Relaxed structures: NiOs on amorphous Al2O3

The learned potential PET-MAD made the oxide and the electrode by melting and quenching. DFT then relaxed the atoms toward forces of 0.1 eV/Å.

A periodic stack of oxide and electrode (Al58Ni49O87Os48), relaxed in r2SCAN:
242
Lattice="10.5 0 0 0 10.5 0 0 0 28.2104" pbc="T T T"
O 8.666 2.313 0.115
O 0.535 6.615 0.331
O 8.797 5.677 0.448
O 6.096 6.633 0.417
O 8.537 8.239 0.435
O 4.13 10.109 0.425
Al 1.325 2.873 0.493
Al 8.163 10.055 0.527
Al 4.429 1.222 0.824
O 3.102 2.434 0.763
O 10.419 3.878 1.076
O 1.583 9.33 1.127
Al 4.828 5.673 1.191
Al 7.114 7.709 1.307
O 0.674 1.356 1.439
O 3.191 6.209 1.538
O 6.685 9.335 1.591
Al 10.202 5.558 1.717
Al 8.977 2.263 1.901
O 8.356 0.565 2.008
O 5.546 1.334 2.186
O 7.565 3.338 2.425
O 5.532 4.891 2.564
O 7.159 6.863 2.821
Al 6.764 0.039 2.862
Al 1.783 9.418 2.862
Al 7.473 5.04 3.038
O 0.785 6.347 2.954
Al 2.495 6.485 3.122
Al 0.773 1.22 3.24
Al 6.157 2.588 3.29
O 9.2 5.36 3.252
O 2.494 0.461 3.394
O 10.005 2.468 3.369
O 0.209 9.984 3.607
O 2.636 8.135 3.763
O 7.019 1.289 4.187
O 3.171 5.268 4.181
Al 4.993 4.963 4.271
O 6.225 9.293 4.253
O 4.914 3.175 4.431
Al 6.773 7.575 4.37
Al 10.162 6.325 4.484
O 6.918 4.666 4.705
Al 10.446 3.155 4.95
O 5.328 6.632 4.939
O 1.283 1.996 4.977
Al 2.516 0.763 5.175
O 8.271 7.16 5.237
O 0.584 4.83 5.292
O 0.455 7.742 5.317
Al 10.464 9.494 5.323
Al 2.363 8.224 5.631
O 4.197 0.951 5.692
Al 7.863 1.3 5.719
Al 5.317 10.032 5.663
O 8.935 2.797 5.787
Al 2.355 5.045 5.79
O 1.669 9.866 5.883
O 9.137 10.477 5.989
Al 7.659 3.977 6.14
O 4.145 8.801 6.118
Al 4.727 2.623 6.158
O 2.909 6.659 6.4
O 6.528 2.649 6.534
O 3.41 3.813 6.474
Al 4.685 7.174 6.531
O 6.729 0.045 6.606
Al 7.956 6.9 6.999
O 8.416 5.187 7.146
O 6.216 7.146 7.41
Al 8.189 9.922 7.531
O 8.902 8.267 7.554
Ni 2.545 3.497 8.207
Ni 6.549 1.395 8.286
Os 9.633 4.57 8.813
Ni 4.686 2.714 8.949
Ni 2.658 1.136 9.084
Ni 7.097 3.516 9.29
Ni 9.052 1.073 9.388
Ni 5.998 7.318 9.434
Os 9.433 8.887 9.479
Ni 0.775 2.561 9.662
Os 1.454 5.159 9.725
Ni 1.305 7.812 9.847
Os 7.028 9.96 9.862
Ni 3.488 7.026 10.146
Os 4.784 0.728 10.19
Os 9.791 6.464 10.253
Os 0.721 10.365 10.264
Ni 3.091 3.404 10.489
Ni 5.243 4.422 10.499
Os 3.014 9.538 10.534
Os 7.496 5.483 10.73
Os 9.155 3.352 10.828
Os 7.202 1.726 10.933
Os 7.845 7.953 11.216
Ni 5.345 8.98 11.296
Ni 2.484 1.512 11.622
Ni 8.698 10.34 11.617
Os 5.408 6.62 11.666
Os 10.475 1.534 11.879
Os 1.089 3.856 11.925
Ni 1.201 6.461 11.919
Os 10.341 8.452 11.946
Os 3.343 5.304 12.051
Os 5.023 2.447 12.162
Ni 3.278 7.87 12.445
Ni 7.224 3.716 12.474
Ni 9.484 5.281 12.453
Os 4.094 0.086 12.744
Ni 1.713 9.914 12.733
Os 6.583 0.14 12.926
Ni 8.383 1.727 13.324
Os 7.32 6.229 13.314
Ni 3.019 3.364 13.556
Os 5.268 4.649 13.64
Os 8.328 8.627 13.623
Os 5.687 8.241 13.688
Ni 10.023 3.349 13.814
Ni 10.047 10.414 13.755
Os 1.349 1.645 13.941
Os 1.151 5.225 14.11
Os 1.146 7.825 14.118
Os 6.204 2.315 14.461
Ni 3.329 9.102 14.515
Os 3.48 6.441 14.642
Ni 7.955 4.305 14.664
Os 9.465 6.434 14.747
Ni 3.636 1.62 15.07
Ni 5.384 10.461 15.103
Os 7.899 0.084 15.22
Ni 1.426 10.224 15.374
Ni 5.997 6.03 15.554
Os 9.93 1.632 15.69
Ni 1.833 3.133 15.752
Ni 7.372 8.005 15.792
Os 9.872 8.831 15.752
Os 4.271 4.131 15.89
Ni 4.934 8.28 16.023
Ni 10.163 4.269 16.088
Ni 2.256 8.104 16.437
Os 1.957 5.475 16.583
Os 7.812 3.14 16.73
Ni 3.571 10.273 16.742
Os 5.691 1.761 16.889
Os 8.141 5.654 16.871
Ni 4.124 6.391 17.067
Os 0.006 6.743 17.193
Os 1.29 1.003 17.438
Os 6.495 9.857 17.388
Os 9.043 0.061 17.604
Os 3.397 2.26 17.646
Os 5.847 4.722 17.878
Ni 8.55 8.228 17.94
Ni 1.27 3.471 18.032
Ni 6.424 7.162 18.002
Ni 0.451 9.103 18.029
Os 9.667 2.354 18.16
Ni 3.379 4.525 18.444
Os 4.491 8.589 18.39
Ni 7.335 1.498 18.618
Ni 2.313 7.434 18.626
Ni 4.736 0.463 18.795
Ni 2.506 9.895 18.817
Os 8.074 4.149 19.097
Ni 1.162 5.5 19.186
Os 9.243 6.236 19.211
Ni 5.321 2.732 19.314
Ni 4.509 6.407 19.311
Al 6.158 5.45 20.675
O 1.652 5.573 21.028
O 9.411 7.146 21.008
O 5.658 1.795 21.054
O 7.547 4.355 21.195
O 4.836 4.426 21.509
O 6.536 7.048 21.537
Al 3.324 5.411 21.658
O 7.576 9.6 21.718
Al 0.293 6.344 21.839
Al 6.461 0.394 21.87
Al 8.09 7.972 21.91
Al 5.655 3.02 22.407
O 3.81 6.948 22.522
Al 5.239 8.017 22.458
O 5.02 9.869 22.57
Al 8.22 4.483 22.812
O 9.844 5.261 22.919
O 1.023 7.387 23.039
O 6.959 1.652 23.093
O 2.745 4.777 23.285
O 6.464 4.492 23.509
O 4.335 2.293 23.585
O 8.693 7.591 23.595
Al 4.121 0.403 23.719
O 8.924 3.406 23.99
Al 2.472 6.571 23.957
O 6.055 7.565 23.979
O 2.47 0.369 24.137
Al 2.828 3.302 24.237
Al 8.011 2.017 24.444
Al 5.698 5.85 24.387
Al 10.338 7.456 24.47
O 1.098 3.106 24.599
Al 10.433 4.532 24.553
O 2.818 8.174 24.879
O 0.887 6.008 25.023
Al 7.599 7.642 25.044
O 0.132 9.189 24.989
O 4.11 6.003 25.144
Al 1.844 9.628 25.146
O 5.022 0.354 25.295
O 9.369 1.183 25.301
O 7.679 9.398 25.504
Al 5.067 2.072 25.656
O 6.815 2.287 25.688
O 3.656 3.127 25.822
O 6.828 6.1 25.774
Al 0.104 2.369 25.881
Al 9.321 9.992 25.882
O 9.207 7.289 26.045
Al 4.019 7.539 26.001
O 9.876 3.953 26.31
Al 6.149 9.902 26.324
O 5.354 8.424 26.562
O 1.897 9.934 26.907
O 0.962 1.837 27.274
Al 6.346 5.451 27.308
Al 7.044 2.205 27.499
O 7.228 4.016 27.548
O 3.026 7.434 27.486
O 7.008 0.349 27.58
O 5.159 2.162 27.596
Al 3.672 3.47 27.575
O 9.679 10.185 27.625
O 4.716 4.852 27.849
Al 9.505 7.073 27.751
Al 9.014 4.038 27.873
O 2.121 4.377 27.853
Al 2.877 9.105 28.119
Al 0.786 0.218 28.182
Al 2.156 6.088 28.205

A periodic stack of oxide and electrode (Al58Ni49O87Os48), relaxed in r2SCAN:
242
Lattice="10.5 0 0 0 10.5 0 0 0 27.4335" pbc="T T T"
O 9.94 0.845 0.091
O 7.235 2.499 0.297
O 2.266 9.755 0.416
O 6.835 7.543 0.47
O 2.404 1.714 0.595
Al 2.158 7.796 0.807
Al 0.412 9.918 0.841
Al 8.303 1.19 0.871
O 4.027 7.729 1.024
Al 6.915 4.269 1.137
O 5.157 3.597 1.151
O 0.202 3.091 1.337
Al 1.36 4.619 1.402
O 0.569 8.314 1.649
Al 2.607 0.548 1.95
O 2.024 6.353 1.891
O 10.278 5.354 2.016
Al 7.202 7.303 2.229
O 6.531 5.689 2.283
O 0.889 0.368 2.431
O 8.606 0.79 2.497
O 7.866 3.748 2.535
Al 9.594 3.808 2.469
Al 4.131 3.346 2.58
O 2.602 4.162 2.624
Al 0.099 6.947 2.692
Al 4.348 8.11 2.726
O 3.684 1.674 3.004
O 3.591 9.704 2.971
O 8.797 7.398 3.064
O 6.08 8.459 3.078
Al 10.046 1.047 3.398
Al 2.53 5.672 3.614
O 9.985 2.801 3.87
Al 6.875 4.699 3.862
O 3.975 6.754 3.866
O 5.086 4.03 3.958
Al 4.157 0.44 4.144
O 1.071 6.52 4.197
O 5.901 0.476 4.628
O 8.981 5.258 4.673
Al 6.367 9.257 4.695
O 6.735 6.327 4.818
Al 8.479 6.963 4.857
O 9.953 0.324 5.021
O 7.331 3.328 5.098
Al 9.087 3.635 5.184
O 2.57 4.338 5.186
Al 5.086 6.753 5.325
O 7.886 8.774 5.298
Al 4.276 4.038 5.583
O 3.315 0.196 5.658
Al 6.531 1.867 5.68
O 5.046 8.507 5.673
O 9.92 7.648 5.832
Al 9.454 9.326 5.895
Al 1.023 6.903 5.954
O 4.861 2.432 6.187
O 2.331 7.953 6.283
O 10.206 2.971 6.408
Al 1.346 3.856 6.453
O 4.713 5.49 6.459
O 7.881 1.269 6.627
Al 9.655 1.275 6.586
Al 3.537 9.104 6.62
Al 3.562 1.361 7.004
O 0.91 5.465 6.978
O 2.245 2.527 7.209
O 9.971 10.189 7.35
Ni 4.473 5.62 8.463
Ni 7.704 1.074 8.626
Ni 5.293 1.925 8.618
Ni 3.729 10.263 8.717
Ni 1.698 1.227 8.842
Ni 3.013 3.57 8.854
Ni 1.282 5.42 8.9
Ni 7.345 3.312 9.175
Os 9.957 0.101 9.337
Ni 8.154 8.573 9.322
Os 6.02 10.045 9.296
Os 3.304 7.665 9.558
Os 6.959 5.695 9.737
Ni 10.213 6.944 9.853
Ni 0.848 3.198 9.969
Os 5.692 7.785 9.967
Os 1.741 9.451 10.056
Os 5.132 3.898 10.224
Os 9.199 4.724 10.198
Os 3.563 1.709 10.458
Os 9.145 2.175 10.555
Os 3.122 5.359 10.613
Os 6.205 1.515 10.899
Ni 7.935 10.284 10.909
Ni 4.112 9.722 11.073
Os 10.001 8.976 11.199
Os 0.983 1.098 11.291
Ni 0.768 5.108 11.275
Os 8.151 7.234 11.426
Os 7.245 3.757 11.641
Ni 1.43 7.349 11.557
Ni 5.668 5.948 11.789
Ni 3.787 7.449 11.957
Os 2.268 3.179 12.148
Ni 6.002 8.548 12.367
Ni 8.079 1.465 12.628
Os 4.793 2.863 12.609
Ni 1.681 9.476 12.642
Ni 3.317 0.797 12.652
Os 9.047 5.226 12.848
Os 10.342 2.894 12.908
Ni 10.086 0.146 13.113
Os 5.814 0.463 13.23
Os 3.553 5.169 13.25
Ni 8.092 9.333 13.212
Os 10.068 7.623 13.378
Os 0.975 5.386 13.639
Ni 6.242 4.746 13.748
Ni 3.952 9.252 13.732
Os 7.407 6.979 13.809
Ni 2.325 7.468 13.923
Ni 1.61 1.256 14.052
Os 4.985 6.98 14.094
Ni 8.162 3.257 14.199
Ni 3.376 3.127 14.739
Os 7.624 0.569 14.955
Ni 6.099 9.125 15.016
Os 3.954 0.821 15.08
Os 9.975 1.642 15.123
Os 5.859 2.623 15.08
Ni 1.199 3.437 15.207
Os 9.788 9.446 15.337
Os 1.866 9.5 15.297
Os 9.713 4.793 15.559
Ni 2.509 5.586 15.563
Os 0.576 7.105 15.697
Ni 8.658 7.226 15.835
Os 4.807 4.933 15.879
Ni 3.876 7.805 16.011
Ni 7.298 4.828 16.059
Ni 6.31 7.084 16.203
Ni 1.684 1.31 16.6
Os 8.056 2.443 16.612
Os 5.84 0.638 16.873
Os 7.764 9.476 17.073
Os 3.528 10.025 17.169
Os 2.675 3.784 17.3
Os 10.481 3.064 17.362
Os 9.758 0.513 17.466
Os 1.956 8.017 17.538
Os 5.831 3.223 17.582
Ni 0.827 5.543 17.64
Ni 9.998 8.269 17.689
Os 8.897 5.64 17.828
Ni 5.403 8.558 17.811
Os 3.462 6.05 17.89
Ni 3.841 1.809 18.019
Os 5.909 5.807 18.192
Ni 1.281 10.213 18.446
Ni 7.558 1.07 18.635
Os 7.615 7.596 18.615
Ni 8.144 3.37 18.747
Ni 1.552 2.34 19.055
Ni 4.27 4.071 19.221
Ni 10.162 4.317 19.528
Ni 2.022 4.764 19.624
Ni 7.63 5.244 19.843
Al 3.617 10.18 19.774
O 1.971 9.82 20.262
O 7.743 8.396 20.454
O 7.299 0.667 20.593
O 4.245 1.219 20.58
Al 8.584 2.174 20.926
O 4.857 9.412 20.921
O 9.752 0.824 20.984
O 1.713 1.809 21.099
O 4.668 3.813 21.088
Al 8.589 9.897 21.053
Al 5.677 0.478 21.295
Al 0.801 -0.001 21.361
Al 3.418 2.537 21.424
O 9.701 3.646 21.354
Al 7.29 6.93 21.381
O 5.504 6.784 21.628
O 10.102 8.979 21.619
Al 0.801 3.134 21.826
O 2.213 4.211 21.906
O 7.267 4.986 21.872
Al 5.486 5.044 21.954
Al 4.447 8.125 22.038
O 2.792 7.93 22.37
O 8.119 2.332 22.725
O 5.859 1.054 22.914
O 8.04 9.851 22.851
Al 8.321 4.086 23.048
O 7.946 7.33 22.995
Al 9.295 8.515 23.116
O 1.211 10.363 23.148
O 3.683 2.543 23.261
Al 3.183 4.236 23.41
O 0.645 2.572 23.522
Al 1.707 8.639 23.493
O 4.764 5.032 23.598
O 5.266 8.625 23.605
Al 7.622 0.887 23.709
O 9.664 4.784 23.979
O 0.146 7.966 24.128
Al 6.818 7.992 24.223
Al 0.526 0.999 24.339
Al 4.941 1.716 24.325
Al 0.51 3.92 24.64
O 7.349 4.271 24.607
O 9.315 0.575 24.74
O 2.095 4.774 24.696
Al 4.139 9.228 24.846
O 2.563 8.65 24.99
O 3.886 0.46 25.09
O 6.54 0.858 25.182
Al 5.715 4.901 25.179
O 6.431 6.655 25.354
O 8.002 8.613 25.418
O 5.097 3.147 25.622
Al 8.761 4.621 25.744
O 1.437 1.344 25.809
Al 0.225 7.541 25.876
O 10.127 3.445 26.096
O 9.412 6.361 26.131
O 5.182 8.88 26.242
Al 8.966 10.055 26.176
Al 2.639 5.438 26.296
O 4.379 5.816 26.379
Al 7.794 6.953 26.524
Al 6.073 10.383 26.589
Al 2.932 0.672 26.665
O 1.681 6.908 26.709
O 10.289 9.018 26.733
O 7.538 5.068 27.088
Al 5.156 7.309 27.115
Al 0.771 2.39 27.246
Al 5.504 2.487 27.24
O 1.927 4.192 27.244
O 4.831 0.868 27.406
O 7.631 10.314 27.382

A periodic stack of oxide and electrode (Al58Ni49O87Os48), relaxed in r2SCAN:
242
Lattice="10.5 0 0 0 10.5 0 0 0 27.7551" pbc="T T T"
O 8.506 8.361 0.011
O 6.24 10.489 0.246
O 0.78 0.646 0.254
O 5.881 7.368 0.342
O 8.434 1.842 0.429
Al 6.621 5.815 0.557
Al 6.811 8.819 0.596
Al 9.589 7.144 0.723
Al 9.947 1.37 1.143
Al 2.261 1.317 1.243
Al 3.586 5.964 1.226
O 5.132 4.945 1.294
Al 2.115 8.675 1.43
O 8.153 6.302 1.532
Al 7.244 0.82 1.686
O 0.607 7.63 1.669
O 3.229 2.661 1.939
O 6.133 2.106 2.098
Al 4.922 3.297 2.211
O 2.309 5.15 2.246
O 3.36 7.574 2.171
O 7.094 9.475 2.237
O 2.411 10.268 2.226
O 0.705 2.009 2.353
O 9 0.721 2.51
Al 1.184 6.357 2.893
O 10.152 5.584 3.239
Al 8.411 5.938 3.19
Al 2.503 3.502 3.362
Al 10.179 1.228 3.693
O 4.261 4.017 3.738
O 8.036 4.34 3.85
Al 7.039 8.934 3.902
Al 2.377 0.156 3.969
Al 3.707 7.774 4.009
O 8.15 7.419 4.108
O 1.804 7.299 4.25
O 5.545 7.972 4.189
O 2.731 1.82 4.408
Al 9.989 4.266 4.467
O 0.657 10.44 4.482
O 1.337 4.228 4.611
O 3.404 9.455 4.728
O 9.837 2.496 4.818
O 7.372 10.334 4.875
Al 4.474 4.749 5.297
O 3.959 6.448 5.273
O 5.433 1.979 5.571
Al 7.545 4.25 5.573
O 6.107 5.253 5.746
O 9.073 5.316 5.825
Al 5.585 7.13 5.817
Al 8.663 7.089 5.812
Al 3.766 1.989 5.887
Al 1.309 7.277 5.949
O 10.146 7.998 5.937
Al 6.798 1.03 6.024
Al 0.248 9.681 6.075
O 3.426 3.719 6.31
O 7.868 2.657 6.392
Al 1.729 4.207 6.396
O 7.17 7.682 6.503
Al 3.478 9.542 6.582
Al 9.654 2.156 6.664
O 1.808 8.857 6.659
O 9.891 0.415 6.888
O 1.511 5.863 6.907
O 4.835 8.461 6.907
O 3.218 0.726 6.993
O 0.548 3.145 7.04
O 6.625 0.096 7.499
Al 6.497 8.86 7.755
Ni 7.992 3.724 8.259
Ni 10.466 3.652 8.834
Ni 1.743 8.624 8.776
Ni 2.082 0.768 8.87
Ni 10.184 10.28 8.86
Ni 8.976 5.854 9.04
Os 1.912 6.019 9.005
Ni 8.816 1.796 9.199
Ni 4.156 4.794 9.151
Os 4.037 7.346 9.165
Ni 4.152 1.915 9.297
Ni 6.502 6.851 9.258
Ni 7.048 0.233 9.489
Ni 6.421 2.47 9.589
Os 8.298 8.448 9.775
Ni 6.529 4.741 9.948
Ni 2.213 3.528 9.985
Ni 5.772 8.87 10.13
Ni 3.472 9.675 10.07
Os 0.011 7.581 10.285
Os 0.368 1.791 10.559
Os 8.659 3.746 10.68
Os 0.284 5.131 10.807
Ni 1.174 9.892 10.762
Os 8.976 0.108 11.008
Ni 2.496 7.493 11.039
Os 4.653 3.413 11.165
Os 4.778 6.136 11.23
Os 5.151 0.469 11.315
Os 2.794 1.557 11.338
Os 8.302 6.268 11.285
Os 7.198 1.803 11.826
Os 2.629 5.061 11.944
Ni 7.32 8.958 12.065
Os 4.521 8.669 12.237
Os 6.695 4.408 12.37
Ni 9.481 2.256 12.55
Ni 1.041 3.267 12.515
Os 10.076 8.956 12.525
Ni 0.764 6.687 12.723
Os 0.874 0.668 12.95
Ni 9.398 4.757 13.021
Os 6.333 6.938 13.018
Os 2.101 8.898 13.014
Ni 8.529 0.249 13.475
Ni 3.444 0.518 13.544
Os 3.361 3.194 13.478
Ni 3.674 6.642 13.59
Os 8.9 7.106 13.684
Os 5.82 10.257 13.737
Os 5.578 2.242 13.754
Ni 7.896 2.913 14.108
Ni 5.024 4.75 14.534
Os 1.833 4.977 14.525
Ni 7.487 5.225 14.645
Ni 7.469 8.873 14.574
Ni 10.268 3.271 14.669
Os 1.81 1.992 14.916
Os 3.878 8.819 14.94
Os 1.455 7.503 15.004
Os 9.84 9.085 15.215
Ni 1.632 10.089 15.219
Ni 9.896 1.021 15.372
Os 9.972 5.587 15.397
Os 5.778 7.113 15.364
Ni 7.397 0.878 15.493
Os 4.677 0.882 15.855
Os 6.068 3.097 16.106
Ni 3.318 3.685 16.145
Ni 8.244 7.29 16.111
Os 3.384 6.378 16.206
Os 8.503 3.519 16.424
Os 6.034 9.35 16.588
Os 0.588 2.673 17.037
Os 6.619 5.447 17.005
Os 2.531 1.036 17.183
Os 2.532 8.68 17.224
Os 0.016 7.64 17.253
Ni 0.417 10.21 17.328
Os 1.16 5.103 17.424
Os 8.478 9.719 17.409
Ni 6.556 1.101 17.696
Os 9.044 5.574 17.848
Os 9.015 1.587 17.888
Ni 4.558 2.338 17.924
Ni 4.48 4.79 18.01
Os 5.061 7.391 18.029
Ni 4.339 10.191 18.11
Ni 7.653 7.579 18.359
Ni 2.448 3.281 18.494
Ni 7.24 3.422 18.547
Os 2.697 6.624 18.676
Ni 6.422 9.53 18.943
Ni 10.086 3.681 19.092
Ni 6.474 5.732 19.324
Ni 1.186 8.534 19.29
Ni 0.284 5.977 19.536
Al 8.578 9.664 20.217
Al 8.329 1.869 20.391
O 7.056 0.174 20.62
O 10.258 8.869 20.585
O 2.243 9.593 20.749
O 3.03 6.442 20.847
O 7.033 3.127 20.892
O 9.463 0.601 20.969
O 4.674 1.239 21.042
O 9.422 3.308 21.132
O 1.343 1.666 21.167
O 6.71 5.744 21.202
O 9.636 5.955 21.178
Al 3.232 8.213 21.22
O 5.046 8.608 21.197
Al 0.642 10.39 21.249
Al 5.379 2.871 21.415
O 3.632 3.492 21.353
Al 8.194 4.715 21.369
Al 3.046 1.732 21.482
Al 6.441 7.459 21.506
O 7.996 8.325 21.534
Al 5.598 10.303 21.524
Al 9.626 7.645 21.643
Al 2.861 5.022 21.897
Al 0.41 2.938 21.985
O 1.161 4.57 22.33
O 2.992 7.979 22.985
O 0.74 9.982 22.983
O 0.1 7.356 23.114
O 3.023 1.228 23.198
O 5.462 2.76 23.196
O 8.454 5.185 23.168
Al 10.3 5.583 23.151
O 6.047 7.245 23.283
O 5.499 10.373 23.278
O 3.825 5.336 23.416
O 0.362 2.327 23.632
Al 4.298 7.041 23.797
Al 1.404 8.435 23.903
Al 1.49 0.732 23.998
Al 4.61 1.356 24.06
Al 7.21 6.104 24.149
Al 4.863 4.067 24.272
Al 5.632 9.432 24.833
O 0.08 5.038 24.868
O 6.047 5.103 24.902
O 2.082 9.735 25.019
O 3.897 2.849 25.102
Al 0.274 3.152 25.235
O 1.823 7.109 25.244
O 4.465 8.041 25.284
O 8.387 6.718 25.368
O 7.188 9.172 25.433
O 4.84 0.358 25.547
O 1.3 1.504 25.673
O 10.193 9.255 25.895
O 9.185 3.361 26.018
Al 8.648 8.478 25.952
Al 9.083 5.228 26.162
Al 2.697 2.492 26.285
Al 1.354 5.705 26.29
Al 3.014 7.878 26.318
O 1.629 3.897 26.386
Al 1.091 10.132 26.488
O 6.146 2.498 26.738
Al 7.736 3.003 27.038
Al 5.218 1.105 27.09
O 7.651 4.796 27.292
O 10.301 6.032 27.266
O 2.873 6.332 27.374
O 3.413 1.454 27.532
O 2.28 9.012 27.479

A periodic stack of oxide and electrode (Al58Ni49O87Os48), relaxed in r2SCAN:
242
Lattice="10.5 0 0 0 10.5 0 0 0 27.2744" pbc="T T T"
O 7.692 3.132 0.195
O 8.017 0.485 0.273
Al 4.654 5.268 0.478
Al 7.437 7.171 0.592
O 5.082 3.504 0.72
O 5.712 6.604 0.714
O 2.921 5.417 0.906
O 3.554 8.566 1.007
O 4.263 0.909 1.144
Al 1.967 7.644 1.195
Al 0.549 2.182 1.337
O 0.465 6.44 1.279
Al 2.711 10.249 1.314
O 6.849 8.688 1.511
Al 6.623 3.278 1.657
Al 5.135 8.169 1.842
O 1.316 3.614 1.903
O 1.287 9.179 1.934
Al 8.268 0.786 1.958
O 1.845 1.195 2.055
O 8.303 6.824 2.117
O 9.572 1.991 2.338
O 6.703 1.616 2.41
Al 1.904 5.214 2.498
O 9.097 9.883 2.527
Al 5.083 0.868 2.725
O 6.66 4.602 2.709
Al 9.898 6.448 2.744
O 2.504 6.907 2.846
Al 8.046 8.503 2.855
O 4.91 9.657 2.958
Al 2.428 2.595 3.151
Al 0.25 9.336 3.432
O 3.052 4.271 3.537
O 5.329 7.247 3.463
O 3.984 1.824 3.74
O 0.403 5.391 3.731
O 9.622 7.882 3.804
Al 6.327 5.804 3.936
Al 10.075 1.767 4.025
O 1.169 2.434 4.423
Al 2.849 7.551 4.448
O 7.303 8.811 4.457
Al 5.506 9.026 4.535
O 0.036 0.174 4.579
O 1.399 8.51 4.668
O 8.554 1.613 4.917
O 5.638 0.313 5.149
Al 3.659 4.615 5.149
O 7.62 6.257 5.081
O 5.367 4.935 5.179
Al 8.535 7.756 5.42
O 3.956 8.621 5.384
Al 4.33 1.654 5.534
Al 0.746 5.419 5.488
O 2.551 6.025 5.532
Al 7.011 1.311 5.737
Al 9.476 0.388 6.133
O 5.853 2.568 6.075
O 3.278 3.163 6.097
Al 1.628 2.292 6.181
O 10.294 6.739 6.161
Al 0.575 8.347 6.211
O 2.941 0.743 6.264
O 9.498 9.108 6.263
O 0.629 3.954 6.42
Al 6.432 4.22 6.562
O 8.154 3.801 6.893
Al 3.339 9.574 6.888
O 7.875 0.517 7.034
O 0.042 1.637 6.97
Ni 6.999 6.754 7.05
O 1.739 8.881 7.35
Al 9.775 3.368 7.511
Ni 3.29 6.31 7.567
Ni 6.954 9.476 7.831
Ni 9.407 6.705 7.98
Ni 4.246 3.253 8.131
Os 5.158 7.927 8.328
Ni 5.312 5.417 8.366
Os 7.766 4.903 8.922
Ni 1.563 7.148 8.923
Ni 7.835 0.984 9.01
Ni 9.157 9.428 9.009
Ni 4.942 1.02 9.139
Ni 1.069 9.485 9.143
Ni 10.394 1.136 9.193
Os 7.497 7.506 9.304
Os 2.504 4.757 9.426
Os 0.014 5.079 9.53
Ni 3.54 9.334 9.468
Os 6.384 2.819 9.988
Ni 2.339 0.781 10.136
Os 3.91 6.799 10.106
Os 9.007 3.029 10.164
Ni 10.064 7.542 10.154
Os 6.136 9.657 10.194
Os 3.738 2.776 10.4
Ni 1.161 2.931 10.605
Os 5.936 5.259 10.702
Os 10.36 10.246 11.132
Os 8.277 6.097 11.264
Os 1.478 6.272 11.288
Os 1.919 8.741 11.382
Os 8.287 8.885 11.371
Os 7.821 1.068 11.482
Ni 6.088 7.512 11.616
Ni 4.991 1.01 11.674
Ni 3.535 4.808 11.683
Os 4.272 9.11 11.837
Ni 10.189 4.534 11.908
Ni 2.519 1.589 12.379
Os 10.229 1.915 12.434
Os 5.455 3.407 12.357
Ni 10.318 7.983 12.55
Os 8.116 3.422 12.704
Ni 3.496 6.88 12.726
Ni 6.523 9.887 12.816
Ni 1.788 3.93 12.975
Ni 6.684 5.619 13.131
Ni 9.054 10.207 13.504
Os 1.092 10.28 13.525
Ni 9.107 6.032 13.556
Os 7.755 7.976 13.711
Os 6.379 1.582 13.823
Os 1.155 6.244 13.831
Os 4.152 0.003 13.89
Ni 4.499 5.068 13.977
Os 5.292 8.036 13.996
Os 3.811 2.658 14.248
Os 10.084 4.009 14.392
Os 2.575 8.361 14.395
Os 1.301 2.146 14.608
Ni 6.717 3.838 14.734
Os 8.767 1.9 14.839
Ni 0.123 8.3 14.904
Ni 2.423 4.642 15.246
Ni 6.658 9.952 15.289
Os 7.113 6.123 15.597
Os 2.37 0.146 15.761
Os 10.198 0.057 15.891
Os 9.95 6.051 15.937
Os 4.386 6.602 15.853
Ni 8.45 8.237 15.932
Ni 4.665 1.177 16.015
Ni 4.301 9.15 16.143
Ni 4.941 4.073 16.217
Ni 8.417 4.132 16.368
Os 1.826 6.95 16.43
Os 6.932 1.875 16.602
Os 2.938 2.746 16.801
Os 0.43 3.696 16.849
Os 6.317 8.059 17.22
Os 9.302 2.015 17.401
Ni 10.182 8.148 17.457
Os 8.114 10.037 17.46
Ni 1.165 1.343 17.604
Os 1.807 9.231 17.599
Os 3.101 5.134 17.669
Ni 8.261 6.343 17.791
Os 5.725 10.454 17.8
Os 5.619 5.799 17.852
Ni 3.772 7.671 18.01
Ni 5.057 2.538 18.126
Ni 3.386 0.598 18.327
Ni 0.674 5.742 18.3
Ni 7.129 3.911 18.367
Ni 10.194 10.314 18.561
Ni 1.747 3.485 18.871
Ni 7.327 1.473 19.016
O 9.583 6.209 19.488
Al 9.999 7.96 19.928
O 2.957 0.585 20.31
O 10.491 0.562 20.347
O 7.552 4.32 20.265
Al 9.167 4.894 20.579
O 1.182 8.365 20.633
Al 1.462 10.152 20.594
O 7.746 1.832 20.908
O 4.975 2.98 21.048
O 10.222 3.426 20.963
Al 9.477 1.751 21.069
Al 3.603 1.894 21.225
O 8.943 8.424 21.202
Al 6.7 3.21 21.469
O 6.284 7.447 21.509
O 2.624 3.363 21.619
O 0.899 5.902 21.57
O 3.567 6.034 21.691
Al 1.108 4.173 21.828
Al 2.078 7.26 21.777
Al 4.247 4.404 21.993
O 3.497 8.529 22.02
Al 7.529 8.629 22.136
O 8.915 5.584 22.227
O 6.098 4.811 22.316
Al 7.23 6.128 22.322
Al 4.711 7.278 22.3
O 1.562 10.465 22.45
O 4.027 1.076 22.817
O 9.445 1.225 22.836
O 6.957 10.06 22.81
Al 3.217 9.998 22.913
Al 10.437 6.169 23.207
O 6.603 2.321 23.271
Al 7.724 0.947 23.41
O 0.564 4.452 23.494
O 7.68 7.417 23.52
O 1.258 7.498 23.485
Al 0.4 0.607 23.588
O 4.337 3.831 23.766
Al 4.945 2.165 23.912
O 4.897 6.777 23.93
O 0.997 2.002 24.589
Al 5.109 5.252 24.639
O 3.147 9.403 24.583
Al 0.231 3.58 24.926
O 9.76 6.452 24.894
Al 1.543 8.513 24.957
O 0.579 10.063 25.02
Al 8.033 6.89 25.115
O 7.997 0.662 25.174
O 6.864 5.326 25.286
O 9.064 3.282 25.413
O 4.602 1.486 25.55
Al 4.093 10.186 25.871
Al 1.289 1.012 26.052
O 4.076 5.005 26.078
O 0.84 4.72 26.202
Al 8.011 4.41 26.289
O 5.607 9.602 26.274
Al 7.28 9.874 26.34
O 7.864 8.157 26.355
Al 8.652 1.777 26.464
O 1.326 7.602 26.507
Al 0.013 6.303 26.636
Al 2.473 4.444 26.738
O 2.546 0.036 26.797
O 2.527 2.693 26.807
O 10.439 1.635 27.049
O 8.677 5.875 27.023
Al 4.165 2.161 27.178
